Relaxed surfaces of Cs2PbHf2O6 (R3)

Miller indices refer to the conventional cell with roughly a = 5.7 Å, c = 22.8 Å. A slab's termination, or an adsorbate's site, needn't be the most stable one. Unless it was free, the lattice is the bulk crystal's, which may come from another functional.

A (0001) slab (8 Cs, 8 Hf, 24 O and 4 Pb atoms), relaxed in r2SCAN with the first 18 atoms held:
44
Lattice="5.7091 0 0 0 9.8884 0 0 0 31.5651" pbc="T T F"
O 0.843 1.666 13.14
O 3.876 3.381 13.14
O 0.99 4.841 13.14
O 3.697 6.61 13.14
O 1.022 8.326 13.14
O 3.845 9.785 13.14
Pb 2.855 1.648 14.088
Pb 0 6.592 14.088
Cs 0 3.296 15.783
Cs 2.855 8.24 15.783
Cs 0 0 17.27
Cs 2.855 4.944 17.27
O 4.48 2.182 18.415
O 1.58 2.789 18.415
O 5.359 4.918 18.415
O 1.625 7.126 18.415
O 4.435 7.733 18.415
O 2.504 9.862 18.415
Cs 0.058 9.774 8.62
Cs 0.029 6.246 9.523
Cs 2.894 1.98 9.602
O 5.327 1.591 10.83
O 1.553 3.858 10.83
O 4.386 4.377 10.827
O 2.436 6.599 10.837
O 4.581 8.679 10.842
O 1.659 9.501 10.848
Hf 5.678 3.278 11.915
Hf 2.884 8.251 11.862
Hf 2.822 4.974 11.979
Hf 0.025 9.872 12.076
Hf 2.856 1.656 19.457
Hf 0 6.584 19.494
Hf 0.003 3.303 19.625
Hf 2.853 8.235 19.588
O 0.894 4.959 20.678
O 3.849 6.667 20.681
O 0.971 8.173 20.673
O 3.691 0.022 20.752
O 1.033 1.714 20.755
O 3.847 3.187 20.758
Pb 2.851 5.042 21.732
Pb 5.705 9.799 21.703
Cs 2.856 1.695 23.112

A (11-20) slab (8 Cs, 8 Hf, 24 O and 4 Pb atoms), relaxed in r2SCAN with the first 17 atoms held:
44
Lattice="8.2771 0 0 -3.9378 9.0706 0 0 0 27.2399" pbc="T T F"
O -0.878 8.631 11.969
Cs 0 0 12.319
Hf 3.495 1.517 12.319
Cs 0.052 3.616 12.319
Pb 4.097 5.372 12.319
Hf 0.751 7.513 12.319
O 5.203 0.442 13.162
O 3.918 3.405 13.341
O 2.53 6.601 13.309
O 2.212 1.514 13.899
O 0.002 6.606 13.944
O 1.091 4.096 14.823
Pb 6.066 0.837 15.174
Hf 2.719 2.977 15.174
Cs -1.969 4.535 15.174
Hf 1.526 6.053 15.174
Cs -1.917 8.151 15.174
O 0.817 7.335 8.248
O 3.41 1.472 8.382
Pb 5.339 0.311 8.837
Cs -1.652 3.994 8.947
O 1.266 4.125 8.92
Cs -1.969 8.134 9.213
Hf 2.85 2.935 9.615
Hf 1.528 6.049 9.604
O 3.283 5.021 10.25
O 4.507 2.432 10.739
O 2.081 7.808 10.677
O 1.896 1.968 10.997
O 0.124 6.03 10.957
O 4.528 2.209 16.005
O 2.088 7.887 16.035
O 3.199 4.97 16.078
O 2.084 1.964 16.833
O 0.242 6.245 16.778
Hf 3.846 1.628 17.841
Hf 1.093 7.77 17.832
O 5.686 0.674 17.976
Pb 4.007 5.335 18.146
O -0.662 8.765 18.255
Cs 0.634 3.969 18.485
Cs 0.269 0.028 18.645
O 3.647 3.29 18.897
O 2.293 6.603 18.882

A (2-1-16) slab (10 Cs, 10 Hf, 30 O and 5 Pb atoms), relaxed in r2SCAN with the first 16 atoms held:
55
Lattice="9.8884 0 0 3.2961 9.4995 0 0 0 28.1568" pbc="T T F"
O 6.566 0.177 12.154
Pb 6.592 4.714 12.753
Cs 4.944 8.973 13.122
O 4.437 1.338 13.697
O 8.774 1.365 13.733
Hf 9.888 3.045 14.008
O 1.666 4.462 13.997
Cs 8.24 7.784 14.016
Hf 3.296 2.941 14.086
O 4.841 4.551 14.115
O 8.326 4.57 14.14
O 1.622 1.893 14.436
Pb 11.537 6.429 15.035
Cs 6.592 1.189 15.404
O 3.83 3.08 16.015
O 9.381 3.053 15.979
Pb 6.264 0.048 8.06
O 7.925 8.177 8.558
O 11.435 8.421 8.701
Cs 6.871 3.614 8.942
O 1.647 1.09 9.533
O 4.816 8.033 9.542
Hf 13.023 9.314 9.539
O 4.773 1.25 9.632
Hf 6.514 9.165 9.591
O 8.627 1.518 9.771
Pb 1.562 3.077 10.443
Cs 9.761 7.117 10.688
Cs 3.516 5.999 11.322
O 7.114 9.034 11.436
O 12.589 9.027 11.408
Hf 4.941 1.338 11.718
Hf 8.226 1.296 11.807
O 6.579 2.739 11.776
O 3.363 2.85 11.872
O 9.806 2.873 11.922
O 3.505 6.242 16.247
O 9.671 6.214 16.229
Hf 4.957 4.708 16.281
O 6.612 6.155 16.327
Cs 0.09 0.255 16.368
Hf 8.233 4.619 16.385
O 6.562 3.579 16.844
Pb 6.572 8.106 17.376
O 11.539 7.792 17.515
Cs 1.549 3.218 18.067
Hf 3.233 6.588 18.236
Hf 9.939 6.683 18.194
O 4.297 4.845 18.271
O 8.876 4.924 18.289
Cs 5.129 1.924 18.686
O 4.796 7.736 18.702
O 8.377 7.842 18.687
O 11.505 5.89 19.258
Cs 6.636 5.572 19.947

A (2-1-16) slab (16 Cs, 16 Hf, 48 O and 8 Pb atoms), relaxed in r2SCAN with the first 20 atoms held:
88
Lattice="9.8884 0 0 3.2961 9.4995 0 0 0 35.0014" pbc="T T F"
O 3.83 3.08 16.015
O 9.381 3.053 15.979
Cs 0 0 16.298
Hf 4.944 4.761 16.289
O 6.61 6.178 16.278
Hf 8.24 4.657 16.367
O 3.381 6.285 16.421
O 9.785 6.266 16.396
O 6.566 3.609 16.717
Pb 6.592 8.145 17.316
Cs 1.648 2.904 17.685
O 4.437 4.769 18.26
O 8.774 4.796 18.296
Cs 4.944 1.715 18.579
Hf 3.296 6.372 18.649
Hf 9.888 6.476 18.571
O 11.555 7.893 18.56
O 4.841 7.982 18.678
O 8.326 8.001 18.703
O 11.51 5.324 18.999
Pb 6.223 0.132 8.038
O 7.9 8.248 8.52
O 11.399 8.499 8.627
Cs 6.832 3.66 8.981
O 1.596 1.144 9.495
O 4.771 8.083 9.45
Hf 6.464 9.222 9.546
Hf 12.987 9.366 9.492
O 4.683 1.326 9.606
O 8.601 1.575 9.773
Pb 1.524 3.112 10.441
Cs 9.75 7.095 10.557
Cs 3.573 6.017 11.213
O 12.565 9.038 11.357
O 7.021 9.075 11.397
Hf 4.893 1.349 11.681
Hf 8.194 1.298 11.791
O 6.555 2.735 11.834
O 6.518 0.147 11.923
O 3.334 2.885 11.871
O 9.791 2.879 11.931
Pb 6.622 4.737 12.782
Cs 4.847 8.96 13.14
O 4.393 1.287 13.669
O 8.779 1.323 13.73
Cs 8.286 7.803 13.935
Hf 9.905 3.026 14.014
O 1.671 4.44 14.042
Hf 3.292 2.935 14.058
O 4.866 4.546 14.119
O 8.32 4.569 14.163
O 1.63 1.869 14.449
Pb 11.553 6.412 14.996
Cs 6.571 1.22 15.378
Pb 8.205 0.331 19.579
Cs 6.54 4.608 19.984
O 9.366 6.468 20.556
O 3.817 6.56 20.591
Cs 9.809 3.42 20.726
O 3.318 0.136 20.764
Hf 4.954 8.245 20.813
Hf 8.218 8.06 20.936
O 6.537 0.055 21.005
O 9.887 0.142 20.995
O 6.536 7.04 21.198
Pb 3.3 2.232 21.66
Cs 11.556 6.21 22.229
O 1.421 1.918 22.871
O 5.125 1.859 22.904
O 8.677 8.18 22.941
O 4.567 8.32 22.863
Hf 6.576 0.294 23.113
O 8.219 1.787 23.122
Hf 9.872 0.297 23.174
Cs 5.105 5.614 23.28
O 11.518 8.711 23.678
O 3.301 3.527 24.018
Pb 8.18 3.812 23.965
Hf 1.683 2.499 24.808
Hf 4.864 2.353 24.867
O 0.636 0.76 25.048
O 5.892 0.607 25.062
Cs 6.465 8.548 25.073
O 6.408 3.521 25.328
O 10.046 3.72 25.251
Cs 10.008 6.976 25.461
O 3.24 1.811 25.952
Cs 8.244 1.374 26.637

A (2-1-13) slab (8 Cs, 8 Hf, 24 O and 4 Pb atoms), relaxed in r2SCAN with the first 18 atoms held:
44
Lattice="8.2771 0 0 1.9689 9.6904 0 0 0 26.5442" pbc="T T F"
O 5.029 4.541 11.414
O 4.181 0.288 11.457
Pb 8.035 1.731 11.458
Hf 6.657 5.374 12.239
Hf 7.433 8.58 12.193
O 5.908 7.235 12.279
O 8.437 6.676 12.581
O 7.172 0.138 12.748
O 7.855 3.555 12.719
Cs 3.989 2.553 13.01
Cs 3.937 9.29 13.534
O 6.15 4.933 14.129
Pb 1.727 6.376 14.13
O 6.998 9.186 14.086
Hf 6.657 0.329 14.911
Hf 7.433 3.535 14.865
O 5.908 2.19 14.951
O 8.437 1.631 15.253
Cs 2.142 1.589 7.467
O 5.843 9.261 8.432
O 5.136 5.639 8.552
Pb 7.021 6.98 8.625
O 4.061 2.579 9.225
Hf 5.536 4.012 9.627
Hf 4.912 0.681 9.69
O 6.522 2.088 9.858
O 7.298 5.049 10.147
O 8.031 8.689 10.137
Cs 3.861 7.833 10.175
Cs 1.778 4.745 10.705
O 9.186 4.641 15.202
O 9.892 8.318 15.177
Cs 6.031 7.396 16.33
Cs 4.292 4.082 16.679
Pb 1.734 1.339 16.85
O 7.191 4.224 16.789
O 2.374 6.256 16.801
O 8.242 9.435 16.803
Hf 9.031 4.967 17.223
Hf 9.719 8.069 17.206
O 1.421 3.258 17.985
O 8.407 6.728 18.016
O 2.64 9.449 17.982
Cs 6.94 1.877 18.708

A (0001) slab (4 Cs, 4 Hf, 12 O and 2 Pb atoms), relaxed in r2SCAN with the first 7 atoms held:
22
Lattice="5.7091 0 0 -2.8545 4.9442 0 0 0 30.0774" pbc="T T F"
Pb 0 0 12.601
Cs 2.855 1.648 14.295
Cs 0 3.296 15.783
O 1.625 0.534 16.927
O 4.435 1.141 16.927
O 2.504 3.27 16.927
Hf 0 0 17.976
Cs 0 0 7.947
O -1.158 2.029 9.518
O 1.676 2.927 9.518
O -0.519 4.932 9.518
Hf 2.855 1.648 10.495
Hf 0 3.296 10.555
O 3.656 0.018 11.801
O 1.042 1.769 11.801
O 3.865 3.157 11.801
Hf 2.855 1.648 18.06
O 3.897 0.089 19.279
O 0.983 1.524 19.279
O 3.683 3.331 19.279
Pb 0 3.296 20.171
Cs 0 0 21.711

A (10-14) slab (6 Cs, 6 Hf, 18 O and 3 Pb atoms), relaxed in r2SCAN with the first 11 atoms held:
33
Lattice="5.7091 0 0 0 10.0551 0 0 0 26.81" pbc="T T F"
Cs 2.855 3.241 11.923
O 3.845 0.233 12.49
O 5.359 7.407 12.706
Hf 0 9.36 13.158
Cs 2.855 6.525 13.437
O 1.022 1.19 13.592
Pb 0 3.042 14.279
O 1.58 8.803 14.314
Hf 2.855 0.287 14.488
O 4.48 9.201 14.772
O 3.697 2.314 14.887
Cs 0 4.556 7.845
O 2.914 5.241 7.943
Cs 5.606 9.5 7.982
O 1.063 7.387 9.003
Hf 2.799 6.34 9.481
O 3.946 8.087 9.882
O 4.451 5.536 10.45
Pb 2.82 9.906 10.55
Hf 0.018 7.032 10.763
O 1.591 5.742 10.991
O 0.915 9.134 11.25
Cs 5.7 6.672 15.716
O 1.109 3.407 16.142
O 2.468 0.633 16.48
Hf 3.003 2.484 16.9
O 3.949 4.488 17.162
Cs 0.03 9.694 17.613
Hf 0.118 3.72 17.814
O 4.641 2.114 18.014
O 0.775 5.51 18.461
O 1.862 2.943 18.622
Pb 2.769 4.963 19.132

A (2-1-16) slab (20 Cs, 20 Hf, 60 O and 10 Pb atoms), relaxed in r2SCAN with the first 38 atoms held:
110
Lattice="10.0551 0 0 3.5721 18.6841 0 0 0 27.7876" pbc="T T F"
O 2.645 1.027 11.833
Hf 0.618 1.959 11.804
O 9.458 10.369 11.833
Hf 7.431 11.301 11.804
O 10.619 7.083 11.858
O 7.377 16.425 11.858
O 9.134 3.197 12.154
O 5.892 12.539 12.154
Pb 3.373 4.659 12.753
Pb 10.186 14.001 12.753
Cs 6.856 7.612 13.122
Cs 3.614 16.954 13.122
O 0.924 1.5 13.733
O 9.532 5.589 13.697
O 7.738 10.842 13.733
O 6.29 14.931 13.697
Hf 2.877 0.998 14.008
Cs 6.813 4.109 14.016
O 11.575 9.231 13.997
Hf 9.691 10.34 14.008
Cs 3.572 13.451 14.016
O 8.334 18.573 13.997
O 3.805 2.975 14.14
O 2.645 6.261 14.115
Hf 10.673 7.192 14.086
O 10.619 12.317 14.14
O 9.458 15.603 14.115
Hf 7.431 16.534 14.086
O 9.134 8.43 14.436
O 5.892 17.772 14.436
Pb 6.614 0.551 15.035
Pb 3.373 9.893 15.035
Cs 10.098 3.504 15.404
Cs 6.856 12.846 15.404
O 2.718 1.48 15.979
O 10.979 6.734 16.015
O 9.532 10.822 15.979
O 7.738 16.076 16.015
Cs 4.679 7.297 7.146
Cs 11.785 15.874 7.051
Pb 9.097 3.345 8.042
O 3.746 14.582 8.14
O 5.435 9.591 8.189
O 7.221 4.481 8.435
O 8.422 1.24 8.508
Cs 8.471 13.369 8.66
Cs 2.499 3.972 9.102
O 8.489 8.017 9.427
Cs 4.35 12.045 9.39
O 5.126 17.691 9.439
Hf 9.786 0.147 9.491
Hf 6.73 9.206 9.538
Hf 4.441 15.684 9.534
O 12.69 16.909 9.458
O 9.676 5.159 9.643
Hf 7.701 6.055 9.58
O 6.01 7.155 9.62
O 0.845 1.879 9.721
O 7.669 11 9.743
O 6.34 14.869 9.687
Pb 7.024 18.197 10.444
Pb 10.282 8.865 10.452
Cs 6.736 2.45 10.654
O 9.349 0.426 11.372
O 7.701 5.505 11.436
O 6.148 9.67 11.395
O 4.359 14.935 11.388
Cs 10.384 17.338 11.446
Cs 3.604 8.211 11.48
Hf 9.751 5.085 11.747
Hf 6.415 14.474 11.709
O 1.518 3.988 11.823
O 8.309 13.357 11.758
O 11.536 14.449 16.133
O 5.83 2.277 16.211
Hf 9.635 15.518 16.22
Hf 3.835 3.058 16.346
O 4.757 5.117 16.339
Hf 2.809 6.121 16.263
O 3.845 8.119 16.308
Hf 10.635 12.439 16.313
Cs 0.286 0.002 16.379
Cs 7.159 9.268 16.382
O 2.545 11.418 16.439
O 10.223 17.531 16.382
O 2.302 4.277 16.722
O 9.099 13.629 16.784
O 7.862 1.037 17.493
Pb 6.553 5.707 17.536
O 4.79 10.298 18.041
Cs 7.073 18.155 18.034
Hf 6.243 2.134 18.219
O 4.248 2.447 18.242
O 2.748 6.713 18.261
Hf 3.962 8.248 18.287
Pb 12.311 14.984 18.273
O 10.192 15.878 18.327
Hf 10.914 17.921 18.252
Cs 10.166 7.948 18.357
O 11.032 12.19 18.392
Hf 2.713 11.269 18.451
O 12.712 17.152 18.532
O 6.668 3.956 18.834
O 5.573 7.288 18.839
O 2.503 9.463 19.154
O 6.083 0.377 19.3
Pb 5.7 11.41 19.584
O 3.888 12.42 19.62
Cs 9.001 13.714 19.655
Cs 3.773 4.627 19.945

A (10-11) slab (6 Cs, 6 Hf, 18 O and 3 Pb atoms), relaxed in r2SCAN with the first 13 atoms held:
33
Lattice="5.7091 0 0 -2.8545 7.7693 0 0 0 30.3403" pbc="T T F"
O 0.843 4.483 12.487
O -0.35 2.228 13.022
Cs 2.855 1.104 13.239
O 3.845 4.859 14.216
Hf 0 3.723 14.357
O 1.58 2.68 15.103
Cs 0 0 15.165
O 1.022 5.168 15.643
O 4.48 2.809 15.696
Hf 2.855 3.946 15.995
Pb 0 6.463 17.135
O -2.012 5.532 17.319
O 2.504 3.277 17.853
Cs -0.065 2.29 7.243
O 2.779 2.41 7.804
Cs 0.027 6.778 9.644
Hf 2.76 2.822 9.665
O 1.06 4.01 9.719
O 4.476 1.73 10.09
O 1.603 1.648 10.798
O 3.894 4.188 10.864
Hf 0.007 2.921 11.095
Pb 2.792 5.483 12.214
Cs -0.01 1.98 18.032
O 1.11 5.802 18.965
Hf 2.995 4.723 19.101
O -1.124 3.754 19.993
O -1.754 6.269 20.397
Hf 0.103 5.254 20.559
Cs 2.811 1.317 20.904
O 1.85 4.148 20.879
O 0.77 6.439 22.037
Pb 2.775 5.656 22.326
